Tetragonal Zn2SnS4 from first principles

Zn2SnS4 was derived from Zn2SnSe4 (I-42m; itself a constructed crystal) by replacing Se by S.

How was it computed?
Our DFT code relaxed the cell in HSE06, with our DFT code's soft PAW datasets, plane waves to 420 eV, Gaussian smearing of 0.02 eV, and energies, forces and stresses corrected to twice the k-points along each axis by r2SCAN's change. That geometry also served for G0W0@HSE06 (VASP). A copy was also relaxed with r2SCAN (our DFT code).

Computing times, on virtual CPUs of a shared AMD EPYC server
Method | k-points | One run
HSE06 (our DFT code) | 4×4×4 | 97 s on 1 CPU
r2SCAN (our DFT code) | 7×7×7 | 61 s on 1 CPU
r2SCAN+D3(BJ) (our DFT code) | 7×7×7 | 35 s on 1 CPU
M06-SX (VASP) | 3×3×3 | not given
G0W0@HSE06 (VASP) | 3×3×3 | not given
evGW0@PBEsol (VASP) | 3×3×3 | not given
One run is the wall time to compute the 7-atom cell from scratch, at fixed geometry with those k-points, plus any analysis of its bands, orbitals and charges, which differs between methods. Semilocal runs correct the energies, forces and stresses of HSE06 (our DFT code) and M06-SX (VASP) for a coarse k-mesh, and a single run's time leaves them out.

The G0W0@HSE06 gap is rough, as its basis and k-mesh aren't fully converged. The formation energy's elemental references include the S8 molecule.

What does the calculation predict?
Property | Method and value
Band gap (eV) | HSE06 gives 2.89, G0W0@HSE06 gives 3.47, r2SCAN gives 2.18
Formation energy (eV/atom) | HSE06 gives −0.709, r2SCAN gives −0.750
Volume per atom (Å³) | HSE06 gives 22.99, r2SCAN gives 22.53
Harmonic-mean electron mass (m_e) | r2SCAN gives 0.274

In HSE06 the gap is direct. The self-consistent evGW0@PBEsol in the program VASP gives a band gap of 3.11 eV.

What is known of its stability?
At 0 K, HSE06 finds no imaginary vibration at the zone centre.

Where are the atoms?
data_Zn2SnS4
_symmetry_space_group_name_H-M 'I-42m'
_symmetry_Int_Tables_number 121
_cell_length_a 5.484
_cell_length_b 5.484
_cell_length_c 10.706
_cell_angle_alpha 90
_cell_angle_beta 90
_cell_angle_gamma 90
loop_
_atom_site_label
_atom_site_fract_x
_atom_site_fract_y
_atom_site_fract_z
Zn1 0 0.5 0.25
S1 0.2577 0.2577 0.1246
Sn1 0 0 0